Relaxed structures from a DFT study of the reaction O-Hf(NEtMe)3* + H2O → O-Hf(NEtMe)2(OH)* + HNEtMe (co-reactant's ligand exchange; following O-H* + Hf(NEtMe)4 → O-Hf(NEtMe)3* + HNEtMe; the grafted Hf is bonded to one O and one OH of the surface) on amorphous Ta2O5 with 4.7 OH per nm²

They can include metastable forms and reference structures, such as a clean host or a free molecule. Learned potentials proposed many of the starting structures, and made any amorphous part.

A slab (C9H35HfN3O66Ta24), relaxed in r2SCAN+rVV10 with the first 49 atoms held:
138
Lattice="11.1278 0 0 -0.443 11.4116 0 0 0 30" pbc="T T F"
H 3.724 9.519 6
H 2.882 7.387 6.176
O 2.842 9.295 6.318
O 2.924 6.495 6.567
H 0.595 9.244 6.573
H 1.854 0.684 7.546
O 0.745 9.534 7.479
H 6.773 5.905 7.679
O 9.882 7.999 7.74
O 7.698 6.181 7.752
O 4.599 10.291 7.785
O 2.536 0.328 8.125
O 4.84 5.154 8.054
Ta 2.679 9.712 8.248
Ta 3.183 6.081 8.387
O 7.596 0.341 8.471
O 9.711 10.951 8.577
H 5.228 4.593 8.747
O 1.61 5.16 8.701
O 10.525 2.332 8.774
O 10.202 5.142 8.752
Ta 9.133 6.652 8.841
O 3.209 7.957 8.753
Ta 5.841 0.005 9.033
O 1.934 2.64 8.963
Ta 10.502 9.309 9.037
O 4.866 1.625 9.154
Ta 9.224 1.087 9.33
Ta 0.371 3.85 9.551
O 7.918 2.576 9.663
O 1.227 9.525 9.707
Ta 3.028 1.444 9.814
O 8.508 8.423 9.819
O 3.427 10.754 9.916
O -0.254 7.551 10.129
O 3.652 5.793 10.381
O 8.093 5.995 10.474
O 5.946 4.169 10.618
O 5.814 10.594 10.649
Ta 7.89 4.029 10.814
O 9.86 3.814 10.904
O 9.649 0.663 11.041
O 5.704 8.032 10.97
O 10.435 9.963 11.014
O 1.763 1.004 11.234
O 3.557 2.826 11.165
O 1.224 3.877 11.188
Ta 7.494 7.897 11.373
O 2.809 8.551 11.393
Ta 0.816 8.452 11.53
Ta 4.332 4.613 11.551
Ta 4.386 9.508 11.622
Ta 0.226 0.002 12.222
O 1.218 6.751 12.369
O 7.706 9.407 12.468
O 3.756 11.2 12.511
O -0.043 2.034 12.555
O 8.012 3.514 12.586
Ta 1.957 2.704 12.719
O 10.212 8.097 12.71
O 0.993 9.99 12.722
O 5.377 5.523 12.88
Ta 10.044 3.597 12.974
O 2.928 4.581 12.958
O 9.972 5.434 13
O 7.701 6.825 13.001
O 4.835 8.993 13.336
O 3.557 2.259 13.69
O 9.688 11.113 13.691
O 1.604 0.864 13.768
O 0.798 3.92 13.849
Ta 1.735 5.853 13.948
Ta 3.449 0.335 14.082
Ta 9.649 7.031 14.082
O 3.092 7.093 14.193
Ta 8.182 10.162 14.164
O 6.69 11.302 14.248
Ta 6.49 5.951 14.329
O 9.404 3.163 14.746
O 0.164 6.695 14.893
O 8.653 8.492 14.971
O 2.873 10.022 14.985
O 6.287 4.284 15.24
O 8.337 5.676 15.164
Ta 3.985 8.492 15.166
O 5.658 7.226 15.293
O 4.791 0.746 15.467
Ta 8.02 3.752 15.866
O 2.223 5.273 15.869
Ta 6.5 0.327 16.076
H 1.577 4.608 16.147
O 5.427 9.673 16.106
O 7.33 2.025 16.225
O 7.984 10.758 16.179
H 6.08 9.081 16.498
O 3.326 7.803 16.741
H 8.394 10.328 16.933
H 4.874 3.16 16.951
H 3.13 3.297 17.02
H 0.646 8.055 17.175
H 10.309 6.08 17.352
C 4.036 3.384 17.623
O 8.581 4.141 17.609
H 0.129 3.734 17.816
H 9.061 4.907 17.945
Hf 2.808 6.213 17.905
H 10.241 8.458 17.934
O 6.31 0.137 17.967
H 6.236 4.953 18.034
C 0.037 7.892 18.07
N 4.156 4.713 18.2
C 10.855 6.415 18.261
H 4 2.596 18.388
N 0.909 5.616 18.464
H 5.484 10.835 18.483
H 3.99 9.132 18.582
C 0.604 4.222 18.69
C 5.458 4.933 18.816
H 1.511 3.661 18.928
H 0.571 8.295 18.933
H 10.163 6.299 19.119
H 5.451 5.927 19.271
H 6.051 2.918 19.407
H -0.093 4.085 19.533
N 3.328 7.395 19.51
C 3.888 8.721 19.589
C 5.865 3.894 19.857
H 4.882 8.715 20.073
H 3.265 9.42 20.167
H 6.786 4.207 20.353
H 5.086 3.784 20.616
H 2.992 5.709 20.691
C 3.137 6.789 20.822
H 1.024 7.148 21.066
H 4.059 6.898 21.418
C 1.952 7.342 21.608
H 2.039 8.418 21.767
H 1.88 6.867 22.589

A slab (C9H35HfN3O66Ta24), relaxed in r2SCAN+rVV10 with the first 49 atoms held:
138
Lattice="11.1278 0 0 -0.443 11.4116 0 0 0 30" pbc="T T F"
H 3.724 9.519 6
H 2.882 7.387 6.176
O 2.842 9.295 6.318
O 2.924 6.495 6.567
H 0.595 9.244 6.573
H 1.854 0.684 7.546
O 0.745 9.534 7.479
H 6.773 5.905 7.679
O 9.882 7.999 7.74
O 7.698 6.181 7.752
O 4.599 10.291 7.785
O 2.536 0.328 8.125
O 4.84 5.154 8.054
Ta 2.679 9.712 8.248
Ta 3.183 6.081 8.387
O 7.596 0.341 8.471
O 9.711 10.951 8.577
H 5.228 4.593 8.747
O 1.61 5.16 8.701
O 10.525 2.332 8.774
O 10.202 5.142 8.752
Ta 9.133 6.652 8.841
O 3.209 7.957 8.753
Ta 5.841 0.005 9.033
O 1.934 2.64 8.963
Ta 10.502 9.309 9.037
O 4.866 1.625 9.154
Ta 9.224 1.087 9.33
Ta 0.371 3.85 9.551
O 7.918 2.576 9.663
O 1.227 9.525 9.707
Ta 3.028 1.444 9.814
O 8.508 8.423 9.819
O 3.427 10.754 9.916
O -0.254 7.551 10.129
O 3.652 5.793 10.381
O 8.093 5.995 10.474
O 5.946 4.169 10.618
O 5.814 10.594 10.649
Ta 7.89 4.029 10.814
O 9.86 3.814 10.904
O 9.649 0.663 11.041
O 5.704 8.032 10.97
O 10.435 9.963 11.014
O 1.763 1.004 11.234
O 3.557 2.826 11.165
O 1.224 3.877 11.188
Ta 7.494 7.897 11.373
O 2.809 8.551 11.393
Ta 4.331 4.611 11.55
Ta 0.816 8.453 11.53
Ta 4.385 9.511 11.619
Ta 0.226 0.002 12.222
O 1.218 6.753 12.373
O 7.706 9.406 12.469
O 3.755 11.204 12.508
O -0.043 2.034 12.557
O 8.009 3.514 12.586
Ta 1.955 2.706 12.72
O 10.21 8.096 12.707
O 0.992 9.989 12.722
O 5.379 5.505 12.887
Ta 10.041 3.596 12.976
O 2.927 4.584 12.959
O 9.967 5.433 12.995
O 7.699 6.822 13.001
O 4.84 9.004 13.333
O 3.556 2.262 13.69
O 9.689 11.111 13.691
O 1.605 0.863 13.768
O 0.797 3.924 13.85
Ta 1.738 5.856 13.951
Ta 3.451 0.338 14.081
Ta 9.644 7.03 14.077
O 3.094 7.102 14.19
Ta 8.182 10.162 14.166
O 6.695 11.308 14.249
Ta 6.491 5.943 14.332
O 9.398 3.159 14.744
O 0.158 6.685 14.888
O 8.655 8.491 14.972
O 2.875 10.026 14.983
O 8.339 5.672 15.163
Ta 3.992 8.497 15.158
O 6.282 4.294 15.28
O 5.664 7.235 15.273
O 4.797 0.749 15.464
Ta 8.022 3.75 15.874
O 2.223 5.31 15.882
Ta 6.504 0.327 16.078
O 5.436 9.676 16.101
O 7.332 2.026 16.238
H 1.538 4.71 16.206
O 7.991 10.76 16.179
H 6.069 9.085 16.524
O 3.357 7.814 16.745
H 8.392 10.321 16.933
H 4.623 3.062 17.015
H 0.747 7.952 17.084
H 2.923 3.365 17.345
H 10.373 5.988 17.364
O 8.618 4.136 17.606
H 6.463 6.375 17.704
H 10.307 8.382 17.734
C 3.924 3.421 17.781
H 9.056 4.928 17.941
Hf 2.854 6.23 17.917
O 6.313 0.126 17.967
C 0.101 7.843 17.961
N 4.25 4.777 18.204
C -0.207 6.379 18.247
H 0.093 3.651 18.374
H 6.175 4.014 18.446
N 0.974 5.591 18.511
H 5.488 10.821 18.48
H 3.949 2.715 18.625
H 3.845 9.23 18.58
C 6.269 6.134 18.755
H 0.588 8.316 18.816
C 5.542 4.804 18.874
C 0.663 4.293 19.068
H 10.231 6.324 19.112
H 5.671 6.94 19.182
H 1.577 3.756 19.333
H 7.224 6.092 19.286
N 3.295 7.456 19.511
C 3.721 8.83 19.589
H 5.433 4.543 19.94
H 0.059 4.382 19.985
H 4.681 8.93 20.132
H 3.002 9.478 20.112
H 3.056 5.755 20.696
C 3.108 6.846 20.821
H 0.967 7.044 20.979
H 3.997 7.031 21.447
C 1.854 7.305 21.561
H 1.855 8.384 21.724
H 1.78 6.822 22.538

A slab (C9H35HfN3O66Ta24), relaxed in r2SCAN+rVV10 with the first 49 atoms held:
138
Lattice="11.1278 0 0 -0.443 11.4116 0 0 0 30" pbc="T T F"
H 3.724 9.519 6
H 2.882 7.387 6.176
O 2.842 9.295 6.318
O 2.924 6.495 6.567
H 0.595 9.244 6.573
H 1.854 0.684 7.546
O 0.745 9.534 7.479
H 6.773 5.905 7.679
O 9.882 7.999 7.74
O 7.698 6.181 7.752
O 4.599 10.291 7.785
O 2.536 0.328 8.125
O 4.84 5.154 8.054
Ta 2.679 9.712 8.248
Ta 3.183 6.081 8.387
O 7.596 0.341 8.471
O 9.711 10.951 8.577
H 5.228 4.593 8.747
O 1.61 5.16 8.701
O 10.525 2.332 8.774
O 10.202 5.142 8.752
Ta 9.133 6.652 8.841
O 3.209 7.957 8.753
Ta 5.841 0.005 9.033
O 1.934 2.64 8.963
Ta 10.502 9.309 9.037
O 4.866 1.625 9.154
Ta 9.224 1.087 9.33
Ta 0.371 3.85 9.551
O 7.918 2.576 9.663
O 1.227 9.525 9.707
Ta 3.028 1.444 9.814
O 8.508 8.423 9.819
O 3.427 10.754 9.916
O -0.254 7.551 10.129
O 3.652 5.793 10.381
O 8.093 5.995 10.474
O 5.946 4.169 10.618
O 5.814 10.594 10.649
Ta 7.89 4.029 10.814
O 9.86 3.814 10.904
O 9.649 0.663 11.041
O 5.704 8.032 10.97
O 10.435 9.963 11.014
O 1.763 1.004 11.234
O 3.557 2.826 11.165
O 1.224 3.877 11.188
Ta 7.494 7.897 11.373
O 2.809 8.551 11.393
Ta 4.331 4.611 11.55
Ta 0.816 8.452 11.53
Ta 4.385 9.511 11.619
Ta 0.226 0.002 12.222
O 1.219 6.752 12.372
O 7.705 9.406 12.469
O 3.753 11.203 12.508
O -0.043 2.034 12.556
O 8.01 3.516 12.587
Ta 1.956 2.706 12.72
O 10.21 8.097 12.707
O 0.992 9.988 12.723
O 5.379 5.508 12.885
Ta 10.042 3.596 12.976
O 2.927 4.583 12.958
O 9.972 5.433 12.998
O 7.702 6.822 12.999
O 4.838 9.002 13.333
O 3.555 2.26 13.69
O 9.688 11.112 13.691
O 1.603 0.861 13.769
O 0.799 3.922 13.851
Ta 1.737 5.855 13.952
Ta 3.448 0.336 14.082
Ta 9.647 7.031 14.079
O 3.095 7.099 14.189
Ta 8.181 10.162 14.166
O 6.692 11.306 14.249
Ta 6.492 5.945 14.329
O 9.4 3.161 14.746
O 0.162 6.693 14.89
O 8.656 8.492 14.972
O 2.874 10.023 14.984
O 8.34 5.672 15.161
Ta 3.992 8.494 15.158
O 6.282 4.295 15.275
O 5.667 7.239 15.271
O 4.794 0.748 15.465
Ta 8.021 3.752 15.872
O 2.228 5.295 15.877
Ta 6.501 0.328 16.078
O 5.43 9.676 16.105
O 7.331 2.026 16.235
H 1.567 4.656 16.174
O 7.987 10.758 16.18
H 6.069 9.085 16.522
O 3.356 7.8 16.741
H 8.389 10.319 16.934
H 4.668 3.098 16.987
H 0.711 8.029 17.183
H 2.959 3.356 17.298
H 10.378 6.024 17.304
O 8.606 4.145 17.605
C 3.951 3.428 17.75
H 6.428 6.411 17.687
H 10.255 8.396 17.842
H 9.058 4.93 17.937
Hf 2.835 6.232 17.924
O 6.309 0.126 17.967
H 0.171 3.653 17.997
C 0.054 7.854 18.041
N 4.243 4.783 18.198
C -0.237 6.372 18.225
H 6.182 4.051 18.421
N 0.947 5.587 18.477
H 3.766 9.23 18.513
H 5.475 10.822 18.474
H 3.982 2.708 18.581
C 6.242 6.169 18.738
C 0.634 4.22 18.827
C 5.539 4.826 18.859
H 0.526 8.273 18.931
H 1.533 3.68 19.133
H 10.178 6.253 19.065
H 5.631 6.965 19.168
H 7.198 6.147 19.268
N 3.203 7.493 19.519
C 3.684 8.855 19.535
H -0.076 4.171 19.667
H 5.445 4.554 19.924
H 4.669 8.962 20.021
H 2.995 9.518 20.085
H 2.326 6.063 20.753
C 2.818 7.037 20.848
H 2.059 7.721 21.27
H 4.731 6.222 21.458
C 3.974 6.911 21.838
H 4.454 7.873 22.025
H 3.615 6.531 22.796

A slab (C9H35HfN3O66Ta24), relaxed in r2SCAN+rVV10 with the first 49 atoms held:
138
Lattice="11.1278 0 0 -0.443 11.4116 0 0 0 30" pbc="T T F"
H 3.724 9.519 6
H 2.882 7.387 6.176
O 2.842 9.295 6.318
O 2.924 6.495 6.567
H 0.595 9.244 6.573
H 1.854 0.684 7.546
O 0.745 9.534 7.479
H 6.773 5.905 7.679
O 9.882 7.999 7.74
O 7.698 6.181 7.752
O 4.599 10.292 7.785
O 2.536 0.328 8.125
O 4.84 5.154 8.054
Ta 2.679 9.712 8.248
Ta 3.183 6.081 8.387
O 7.596 0.341 8.471
O 9.711 10.951 8.577
H 5.228 4.592 8.747
O 1.61 5.16 8.701
O 10.525 2.332 8.774
O 10.202 5.142 8.752
Ta 9.133 6.652 8.841
O 3.209 7.957 8.753
Ta 5.841 0.005 9.033
O 1.934 2.64 8.963
Ta 10.502 9.309 9.037
O 4.866 1.625 9.154
Ta 9.224 1.087 9.33
Ta 0.372 3.85 9.551
O 7.918 2.576 9.663
O 1.227 9.526 9.707
Ta 3.028 1.444 9.814
O 8.508 8.423 9.819
O 3.427 10.754 9.916
O -0.254 7.551 10.128
O 3.652 5.792 10.381
O 8.093 5.994 10.474
O 5.946 4.169 10.618
O 5.814 10.594 10.649
Ta 7.89 4.029 10.814
O 9.86 3.814 10.904
O 9.649 0.663 11.041
O 5.704 8.032 10.97
O 10.435 9.963 11.014
O 1.763 1.004 11.234
O 3.557 2.826 11.165
O 1.224 3.877 11.188
Ta 7.494 7.897 11.373
O 2.809 8.551 11.393
Ta 4.331 4.617 11.554
Ta 0.796 8.427 11.558
Ta 4.368 9.524 11.569
Ta -0.239 11.407 12.235
O 1.259 6.776 12.44
O -0.038 2.034 12.539
O 7.723 9.392 12.467
O 3.768 11.155 12.519
O 8.001 3.521 12.591
Ta 1.953 2.713 12.711
O 10.227 8.072 12.729
O 0.984 9.992 12.722
O 5.369 5.557 12.858
Ta 10.044 3.581 12.987
O 2.932 4.584 12.972
O 9.985 5.42 12.964
O 7.709 6.809 12.984
O 4.881 8.985 13.329
O 3.573 2.233 13.645
O 9.638 11.13 13.684
O 1.586 0.87 13.788
O 0.799 3.915 13.852
Ta 1.765 5.837 14.039
Ta 3.425 0.337 14.075
Ta 9.651 6.971 14.081
Ta 8.161 10.122 14.197
Ta 6.504 5.934 14.313
O 3.08 7.15 14.306
O 6.538 11.053 14.289
O 9.398 3.1 14.728
O 0.146 6.623 14.926
O 8.665 8.452 14.948
O 2.845 9.975 14.914
Ta 4.113 8.581 15.045
O 8.318 5.598 15.117
O 6.208 4.258 15.196
O 5.719 7.251 15.267
O 4.683 0.702 15.522
Ta 7.904 3.604 15.777
O 2.338 5.304 15.875
O 7.245 1.891 16.029
Ta 6.37 0.126 16.144
O 7.93 10.705 16.197
H 1.823 4.657 16.365
O 5.152 9.636 16.427
H 3.013 6.864 16.711
O 3.469 7.73 16.804
H 7.386 8.225 16.927
H 8.332 10.262 16.951
H 4.743 5.586 17.363
H 2.828 10.687 17.403
H 9.702 8.665 17.528
O 8.347 4.03 17.566
H 8.034 6.776 17.667
C 7.736 7.816 17.875
O 6.345 0.287 18.02
H 4.578 4.047 18.169
H 8.143 3.444 18.301
C 4.753 5.111 18.347
C 8.974 8.586 18.34
C 2.309 10.516 18.349
H 1.409 11.132 18.342
Hf 4.748 8.418 18.356
H 1.987 9.47 18.381
H 5.393 11.06 18.621
H 8.703 9.59 18.694
H 5.748 5.23 18.777
H 2.682 5.44 18.842
N 6.637 7.838 18.829
H 9.474 8.089 19.172
C 3.676 5.658 19.275
H 3.878 0.527 19.514
C 3.189 10.866 19.535
N 3.778 7.082 19.573
N 4.424 10.083 19.554
H 7.492 6.236 19.911
C 7.004 7.209 20.086
H 3.713 5.095 20.222
H 1.781 7.201 20.282
H 2.637 10.696 20.472
C 2.813 7.431 20.595
H 6.117 7.043 20.698
H 7.709 7.819 20.667
H 2.86 8.493 20.834
H 6.101 9.752 20.781
C 5.149 10.283 20.804
H 5.358 11.348 20.971
H 2.993 6.868 21.524
H 4.57 9.921 21.664

A slab (C9H35HfN3O66Ta24), relaxed in r2SCAN+rVV10 with the first 49 atoms held:
138
Lattice="11.1278 0 0 -0.443 11.4116 0 0 0 30" pbc="T T F"
H 3.724 9.519 6
H 2.882 7.387 6.176
O 2.842 9.295 6.318
O 2.924 6.495 6.567
H 0.595 9.244 6.573
H 1.854 0.684 7.546
O 0.745 9.534 7.479
H 6.773 5.905 7.679
O 9.882 7.999 7.74
O 7.698 6.181 7.752
O 4.599 10.292 7.785
O 2.536 0.328 8.125
O 4.84 5.154 8.054
Ta 2.679 9.712 8.248
Ta 3.183 6.081 8.387
O 7.596 0.341 8.471
O 9.711 10.951 8.577
H 5.228 4.592 8.747
O 1.61 5.16 8.701
O 10.525 2.332 8.774
O 10.202 5.142 8.752
Ta 9.133 6.652 8.841
O 3.209 7.957 8.753
Ta 5.841 0.005 9.033
O 1.934 2.64 8.963
Ta 10.502 9.309 9.037
O 4.866 1.625 9.154
Ta 9.224 1.087 9.33
Ta 0.372 3.85 9.551
O 7.918 2.576 9.663
O 1.227 9.526 9.707
Ta 3.028 1.444 9.814
O 8.508 8.423 9.819
O 3.427 10.754 9.916
O -0.254 7.551 10.128
O 3.652 5.792 10.381
O 8.093 5.994 10.474
O 5.946 4.169 10.618
O 5.814 10.594 10.649
Ta 7.89 4.029 10.814
O 9.86 3.814 10.904
O 9.649 0.663 11.041
O 5.704 8.032 10.97
O 10.435 9.963 11.014
O 1.763 1.004 11.234
O 3.557 2.826 11.165
O 1.224 3.877 11.188
Ta 7.494 7.897 11.373
O 2.809 8.551 11.393
Ta 4.331 4.618 11.554
Ta 0.796 8.427 11.559
Ta 4.368 9.523 11.571
Ta -0.239 11.407 12.235
O 1.26 6.776 12.441
O -0.039 2.034 12.537
O 7.724 9.392 12.467
O 3.767 11.154 12.519
O 8 3.52 12.591
Ta 1.952 2.713 12.71
O 10.228 8.073 12.73
O 0.984 9.992 12.721
O 5.369 5.56 12.857
Ta 10.044 3.581 12.988
O 2.932 4.584 12.971
O 9.985 5.42 12.963
O 7.71 6.809 12.983
O 4.878 8.983 13.33
O 3.572 2.231 13.644
O 9.638 11.129 13.684
O 1.584 0.87 13.786
O 0.799 3.915 13.852
Ta 1.766 5.836 14.041
Ta 3.423 0.335 14.075
Ta 9.651 6.971 14.081
Ta 8.161 10.122 14.197
Ta 6.503 5.936 14.312
O 3.08 7.15 14.309
O 6.537 11.05 14.288
O 9.398 3.101 14.728
O 0.146 6.622 14.926
O 8.665 8.452 14.948
O 2.843 9.974 14.916
Ta 4.112 8.581 15.048
O 8.318 5.597 15.116
O 6.205 4.26 15.195
O 5.72 7.253 15.267
O 4.681 0.701 15.52
Ta 7.902 3.604 15.776
O 2.338 5.297 15.874
O 7.243 1.892 16.022
Ta 6.369 0.126 16.142
O 7.931 10.707 16.196
H 1.826 4.647 16.363
O 5.151 9.637 16.43
H 3.015 6.866 16.717
O 3.47 7.732 16.807
H 7.38 8.23 16.93
H 8.336 10.268 16.951
H 4.761 5.604 17.38
H 2.825 10.688 17.418
H 9.698 8.673 17.533
O 8.344 4.026 17.566
H 8.033 6.781 17.664
C 7.733 7.82 17.876
O 6.348 0.291 18.018
H 4.535 4.058 18.157
H 8.141 3.439 18.3
C 8.968 8.592 18.344
C 4.729 5.115 18.356
Hf 4.747 8.423 18.363
H 1.998 9.469 18.405
C 2.316 10.517 18.368
H 1.412 11.128 18.37
H 5.4 11.063 18.623
H 8.693 9.595 18.697
H 5.713 5.205 18.818
H 2.652 5.482 18.803
N 6.634 7.834 18.83
H 9.467 8.096 19.176
C 3.64 5.675 19.262
H 3.89 0.534 19.52
C 3.203 10.872 19.547
N 3.767 7.093 19.578
N 4.438 10.091 19.562
H 7.49 6.229 19.906
C 7.002 7.2 20.085
H 3.642 5.102 20.203
H 1.771 7.245 20.29
H 2.655 10.706 20.487
C 2.809 7.446 20.606
H 6.115 7.032 20.697
H 7.705 7.81 20.668
H 6.117 9.761 20.788
C 5.17 10.3 20.808
H 2.879 8.503 20.863
H 5.389 11.365 20.959
H 2.976 6.864 21.525
H 4.59 9.954 21.674

A slab (C9H37HfN3O67Ta24), relaxed in r2SCAN+rVV10 with the first 49 atoms held:
141
Lattice="11.1278 0 0 -0.443 11.4116 0 0 0 30" pbc="T T F"
H 3.724 9.519 6
H 2.882 7.387 6.176
O 2.842 9.295 6.318
O 2.924 6.495 6.567
H 0.595 9.244 6.573
H 1.854 0.684 7.546
O 0.745 9.534 7.479
H 6.773 5.905 7.679
O 9.882 7.999 7.74
O 7.698 6.181 7.752
O 4.599 10.292 7.785
O 2.536 0.328 8.125
O 4.84 5.154 8.054
Ta 2.679 9.712 8.248
Ta 3.183 6.081 8.387
O 7.596 0.341 8.471
O 9.711 10.951 8.577
H 5.228 4.592 8.747
O 1.61 5.16 8.701
O 10.525 2.332 8.774
O 10.202 5.142 8.752
Ta 9.133 6.652 8.841
O 3.209 7.957 8.753
Ta 5.841 0.005 9.033
O 1.934 2.64 8.963
Ta 10.502 9.309 9.037
O 4.866 1.625 9.154
Ta 9.224 1.087 9.33
Ta 0.372 3.85 9.551
O 7.918 2.576 9.663
O 1.227 9.526 9.707
Ta 3.028 1.444 9.814
O 8.508 8.423 9.819
O 3.427 10.754 9.916
O -0.254 7.551 10.128
O 3.652 5.792 10.381
O 8.093 5.994 10.474
O 5.946 4.169 10.618
O 5.814 10.594 10.649
Ta 7.89 4.029 10.814
O 9.86 3.814 10.904
O 9.649 0.663 11.041
O 5.704 8.032 10.97
O 10.435 9.963 11.014
O 1.763 1.004 11.234
O 3.557 2.826 11.165
O 1.224 3.877 11.188
Ta 7.494 7.897 11.373
O 2.809 8.551 11.393
Ta 4.332 4.617 11.555
Ta 0.794 8.429 11.558
Ta 4.367 9.523 11.567
Ta 0.203 0.001 12.23
O 1.26 6.779 12.446
O -0.044 2.039 12.533
O 7.723 9.397 12.463
O 3.753 11.149 12.517
O 7.997 3.52 12.593
Ta 1.946 2.716 12.71
O 10.226 8.072 12.726
O 0.988 9.997 12.718
O 5.37 5.552 12.861
Ta 10.035 3.578 13.001
O 2.935 4.579 12.977
O 9.985 5.419 12.956
O 7.705 6.813 12.983
O 4.88 8.991 13.329
O 3.558 2.218 13.643
O 9.643 11.125 13.683
O 1.563 0.868 13.786
O 0.799 3.918 13.853
Ta 1.766 5.835 14.039
Ta 3.394 0.319 14.067
Ta 9.649 6.965 14.075
Ta 8.169 10.118 14.191
Ta 6.497 5.937 14.322
O 3.096 7.138 14.298
O 6.534 11.057 14.268
O 9.407 3.103 14.74
O 0.143 6.619 14.92
O 8.671 8.456 14.943
O 2.832 9.965 14.924
Ta 4.113 8.579 15.041
O 8.318 5.597 15.102
O 6.19 4.29 15.237
O 5.723 7.264 15.274
O 4.663 0.694 15.506
Ta 7.902 3.613 15.792
O 2.316 5.326 15.892
O 7.202 1.891 16.005
Ta 6.361 0.131 16.086
O 7.931 10.721 16.174
H 1.745 4.743 16.4
O 5.157 9.644 16.414
H 2.997 6.865 16.698
O 3.462 7.727 16.798
H 7.367 8.301 16.931
H 8.338 10.302 16.939
H 4.603 5.497 17.347
O 8.316 3.974 17.557
H 8.09 6.849 17.588
H 9.684 8.785 17.567
H 2.787 10.23 17.822
C 7.742 7.86 17.855
O 6.378 0.297 18.011
H 4.548 3.992 18.213
H 7.92 3.414 18.309
C 4.723 5.064 18.342
Hf 4.764 8.377 18.34
C 8.939 8.666 18.36
H 5.384 11.04 18.54
H 3.564 0.344 18.636
H 5.757 5.217 18.656
H 8.624 9.652 18.726
H 6.882 1.664 18.85
N 6.647 7.769 18.811
C 3.026 10.672 18.796
H 2.707 5.362 19.03
H 9.44 8.169 19.193
O 7.159 2.496 19.315
N 4.259 10.108 19.348
C 3.73 5.623 19.354
H 6.338 2.95 19.53
H 2.172 10.499 19.463
N 3.811 7.061 19.585
H 7.592 6.128 19.743
C 7.047 7.048 20.008
H 3.874 5.101 20.315
H 1.839 7.148 20.362
H 5.124 0.347 20.574
H 6.169 6.776 20.595
C 2.871 7.429 20.626
H 7.709 7.641 20.651
H 6.652 10.174 20.652
C 4.549 10.667 20.663
H 2.889 8.502 20.81
C 5.779 10.051 21.297
H 3.677 10.524 21.319
H 5.633 8.983 21.465
H 3.106 6.921 21.574
H 5.989 10.525 22.256

A slab (C9H37HfN3O67Ta24), relaxed in r2SCAN+rVV10 with the first 49 atoms held:
141
Lattice="11.1278 0 0 -0.443 11.4116 0 0 0 30" pbc="T T F"
H 3.724 9.519 6
H 2.882 7.387 6.176
O 2.842 9.295 6.318
O 2.924 6.495 6.567
H 0.595 9.244 6.573
H 1.854 0.684 7.546
O 0.745 9.534 7.479
H 6.773 5.905 7.679
O 9.882 7.999 7.74
O 7.698 6.181 7.752
O 4.599 10.292 7.785
O 2.536 0.328 8.125
O 4.84 5.154 8.054
Ta 2.679 9.712 8.248
Ta 3.183 6.081 8.387
O 7.596 0.341 8.471
O 9.711 10.951 8.577
H 5.228 4.592 8.747
O 1.61 5.16 8.701
O 10.525 2.332 8.774
O 10.202 5.142 8.752
Ta 9.133 6.652 8.841
O 3.209 7.957 8.753
Ta 5.841 0.005 9.033
O 1.934 2.64 8.963
Ta 10.502 9.309 9.037
O 4.866 1.625 9.154
Ta 9.224 1.087 9.33
Ta 0.372 3.85 9.551
O 7.918 2.576 9.663
O 1.227 9.526 9.707
Ta 3.028 1.444 9.814
O 8.508 8.423 9.819
O 3.427 10.754 9.916
O -0.254 7.551 10.128
O 3.652 5.792 10.381
O 8.093 5.994 10.474
O 5.946 4.169 10.618
O 5.814 10.594 10.649
Ta 7.89 4.029 10.814
O 9.86 3.814 10.904
O 9.649 0.663 11.041
O 5.704 8.032 10.97
O 10.435 9.963 11.014
O 1.763 1.004 11.234
O 3.557 2.826 11.165
O 1.224 3.877 11.188
Ta 7.494 7.897 11.373
O 2.809 8.551 11.393
Ta 4.335 4.623 11.556
Ta 0.795 8.434 11.557
Ta 4.365 9.527 11.562
Ta -0.249 11.404 12.249
O 1.258 6.769 12.428
O -0.027 2.03 12.543
O 7.739 9.377 12.471
O 3.785 11.142 12.539
O 8.006 3.529 12.596
Ta 1.965 2.701 12.703
O 10.239 8.075 12.749
O 0.98 9.991 12.726
O 5.373 5.581 12.847
Ta 10.054 3.582 12.984
O 2.937 4.576 12.965
O 10.009 5.421 12.975
O 7.726 6.801 12.979
O 4.863 8.966 13.321
O 3.596 2.23 13.63
O 9.623 11.133 13.686
O 1.606 0.872 13.802
O 0.815 3.906 13.856
Ta 1.744 5.82 14.017
Ta 3.456 0.352 14.097
Ta 9.651 6.972 14.094
Ta 8.148 10.104 14.216
Ta 6.509 5.95 14.308
O 3.074 7.133 14.28
O 6.514 10.954 14.305
O 9.419 3.107 14.721
O 0.155 6.623 14.938
O 2.825 9.957 14.943
O 8.659 8.431 14.981
Ta 4.124 8.531 15.022
O 8.314 5.594 15.113
O 6.183 4.281 15.175
O 5.737 7.292 15.25
O 4.63 0.703 15.582
Ta 7.876 3.573 15.724
O 2.379 5.285 15.847
O 7.212 1.874 15.864
Ta 6.354 0.113 16.221
O 7.915 10.701 16.218
H 1.939 4.557 16.294
O 5.022 9.632 16.482
H 3.052 6.745 16.634
H 2.529 10.217 16.625
O 3.426 7.65 16.767
H 8.344 10.336 16.996
H 7.018 8.433 17.138
O 8.266 3.904 17.549
H 0.801 7.936 17.501
O 2.489 10.197 17.616
H 1.659 9.755 17.828
H 7.672 7.008 17.911
O 6.453 0.328 17.991
C 7.226 7.994 18.113
H 8.048 3.235 18.207
H 2.185 6.094 18.308
H -0.248 6.816 18.343
Hf 4.237 8.765 18.345
H 9.167 8.938 18.286
C 0.584 7.511 18.486
N 5.967 7.811 18.835
C 8.235 8.867 18.857
H 3.72 0.573 19.027
H 7.831 9.872 19.014
C 1.809 6.801 19.051
H 5.245 11.017 19.137
H 0.249 8.3 19.167
H 6.464 5.857 19.445
N 2.877 7.712 19.475
H 8.499 8.453 19.833
N 4.57 10.556 19.816
H 1.502 6.196 19.913
C 6.108 6.804 19.873
C 3.993 0.207 20.015
H 1.835 10.323 20.225
H 5.154 6.613 20.362
H 4.464 1.039 20.552
H 6.831 7.098 20.649
H 2.041 0.554 20.837
C 2.315 11.146 20.756
C 2.923 7.799 20.924
H 6.051 9.523 20.906
C 5.361 10.353 21.045
H 3.732 8.45 21.258
H 5.931 11.258 21.279
H 3.094 6.813 21.381
H 1.991 8.198 21.35
H 2.543 10.807 21.768
H 4.712 10.132 21.892
